Relaxed surfaces of NbAu3Te4 (P-43m)

Miller indices refer to the conventional cell with roughly a = 6.2 Å. A slab's termination, or an adsorbate's site, needn't be the most stable one. Unless it was free, the lattice is the bulk crystal's, which may come from another functional.

A (100) slab (18 Au, 6 Nb and 24 Te atoms), relaxed in r2SCAN+rVV10:
48
Lattice="8.7799 0 0 0 8.7799 0 0 0 33.405" pbc="T T F"
Au 0 0 7.751
Te 4.39 2.328 8.834
Te 4.39 6.452 8.834
Te 0 2.311 8.954
Te 0 6.469 8.954
Nb 0 0 10.548
Au 2.253 2.19 10.477
Au 6.527 2.19 10.477
Nb 4.39 4.39 10.519
Au 2.253 6.59 10.477
Au 6.527 6.59 10.477
Te 2.239 0 12.066
Te 6.541 0 12.066
Te 2.137 4.39 12.087
Te 6.643 4.39 12.087
Au 0 0 13.591
Au 4.39 4.39 13.593
Te 0 2.227 15.126
Te 4.39 2.164 15.126
Te 0 6.553 15.126
Te 4.39 6.615 15.126
Nb 0 0 16.703
Au 2.196 2.194 16.702
Au 6.584 2.194 16.702
Nb 4.39 4.39 16.702
Au 2.196 6.586 16.702
Au 6.584 6.586 16.702
Te 2.226 0 18.279
Te 6.554 0 18.279
Te 2.163 4.39 18.279
Te 6.617 4.39 18.279
Au 0 0 19.812
Au 4.39 4.39 19.814
Te 4.39 2.151 21.339
Te 0 2.253 21.318
Te 0 6.527 21.318
Te 4.39 6.629 21.339
Nb 0 0 22.886
Au 2.2 2.137 22.928
Au 6.58 2.137 22.928
Nb 4.39 4.39 22.857
Au 2.2 6.643 22.928
Au 6.58 6.643 22.928
Te 2.079 4.39 24.451
Te 6.701 4.39 24.451
Te 2.062 0 24.571
Te 6.718 0 24.571
Au 4.39 4.39 25.654

A (111) slab (9 Au, 3 Nb and 12 Te atoms), relaxed in r2SCAN+rVV10 with the first 8 atoms held:
24
Lattice="8.7799 0 0 4.3899 7.6036 0 0 0 23.7409" pbc="T T F"
Au 4.39 0 10.974
Au 2.195 3.802 10.974
Au 6.585 3.802 10.974
Te 2.162 1.248 11.857
Te 6.618 1.248 11.857
Te 4.39 5.108 11.857
Te 8.78 5.069 11.911
Nb 4.39 2.535 12.767
Te 0 0 6.708
Au 8.78 2.378 7.799
Au 6.45 6.415 7.799
Au 11.11 6.415 7.799
Te 4.39 0.037 8.265
Te 2.227 3.783 8.265
Te 6.553 3.783 8.265
Nb 8.78 5.069 9.176
Au 2.18 1.258 14.56
Au 6.6 1.258 14.56
Au 4.39 5.087 14.56
Te 4.39 2.535 15.477
Te 8.78 2.553 15.603
Te 6.601 6.327 15.603
Te 10.959 6.327 15.603
Nb 0 0 16.197

A (311) slab (18 Au, 6 Nb and 24 Te atoms), relaxed in r2SCAN+rVV10 with the first 20 atoms held:
48
Lattice="8.7799 0 0 4.3899 14.5598 0 0 0 26.0682" pbc="T T F"
Te 2.228 4.623 11.134
Te 6.552 4.623 11.134
Te 8.78 11.892 11.191
Te 4.39 11.953 11.162
Au 4.39 0 11.623
Au 2.195 7.28 11.623
Au 6.585 7.28 11.623
Nb 8.78 5.294 12.559
Te 2.162 0.652 13.006
Te 6.618 0.652 13.006
Te 8.78 7.982 13.034
Te 4.39 7.922 13.063
Au 2.195 3.309 13.495
Au 6.585 3.309 13.495
Au 4.39 10.589 13.495
Nb 4.39 1.324 14.431
Te 4.39 4.011 14.906
Te 8.78 3.951 14.934
Te 6.618 11.241 14.878
Te 10.941 11.241 14.878
Te 6.683 12.655 7.34
Te 10.877 12.655 7.34
Te 8.78 2.172 7.88
Au 4.39 8.059 8.218
Au 2.037 0.564 8.283
Au 6.743 0.564 8.283
Nb 8.78 13.313 8.839
Te 4.39 1.438 9.317
Te 6.705 8.636 9.272
Te 10.855 8.636 9.272
Au 6.57 11.322 9.682
Au 10.99 11.322 9.682
Au 8.78 3.697 10
Nb 4.39 9.301 10.723
Au 8.78 6.627 15.388
Au 6.52 13.925 15.377
Au 11.04 13.925 15.377
Nb 4.39 11.915 16.293
Te 8.78 14.413 16.825
Te 2.219 7.216 16.889
Te 6.561 7.216 16.889
Te 4.39 14.504 16.934
Au 4.39 2.449 17.003
Au 6.533 9.928 17.283
Au 11.027 9.928 17.283
Nb 8.78 8.025 18.025
Te 4.39 10.782 18.692
Te 8.78 10.526 18.752

A (100) slab (24 Au, 8 Nb and 32 Te atoms), relaxed in r2SCAN+rVV10 with the first 22 atoms held:
64
Lattice="8.7799 0 0 0 8.7799 0 0 0 39.6133" pbc="T T F"
Nb 0 0 16.702
Au 2.195 2.195 16.702
Au 6.585 2.195 16.702
Nb 4.39 4.39 16.702
Au 2.195 6.585 16.702
Au 6.585 6.585 16.702
Te 2.228 0 18.278
Te 6.552 0 18.278
Te 2.162 4.39 18.278
Te 6.618 4.39 18.278
Au 0 0 19.807
Au 4.39 4.39 19.807
Te 0 2.228 21.335
Te 4.39 2.162 21.335
Te 0 6.552 21.335
Te 4.39 6.618 21.335
Nb 0 0 22.911
Au 2.195 2.195 22.911
Au 6.585 2.195 22.911
Nb 4.39 4.39 22.911
Au 2.195 6.585 22.911
Au 6.585 6.585 22.911
Au 0 0 7.751
Te 4.39 2.328 8.834
Te 4.39 6.452 8.834
Te 0 2.311 8.954
Te 0 6.469 8.954
Nb 0 0 10.548
Au 2.253 2.19 10.477
Au 6.527 2.19 10.477
Nb 4.39 4.39 10.519
Au 2.253 6.59 10.477
Au 6.527 6.59 10.477
Te 2.239 0 12.066
Te 6.541 0 12.066
Te 2.137 4.39 12.087
Te 6.643 4.39 12.087
Au 0 0 13.591
Au 4.39 4.39 13.593
Te 0 2.227 15.126
Te 4.39 2.164 15.126
Te 0 6.553 15.126
Te 4.39 6.615 15.126
Te 2.226 0 24.488
Te 6.554 0 24.488
Te 2.163 4.39 24.487
Te 6.617 4.39 24.487
Au 0 0 26.02
Au 4.39 4.39 26.022
Te 4.39 2.151 27.547
Te 0 2.253 27.526
Te 0 6.527 27.526
Te 4.39 6.629 27.547
Nb 0 0 29.094
Au 2.2 2.137 29.136
Au 6.58 2.137 29.136
Nb 4.39 4.39 29.065
Au 2.2 6.643 29.136
Au 6.58 6.643 29.136
Te 2.079 4.39 30.659
Te 6.701 4.39 30.659
Te 2.062 0 30.779
Te 6.718 0 30.779
Au 4.39 4.39 31.862
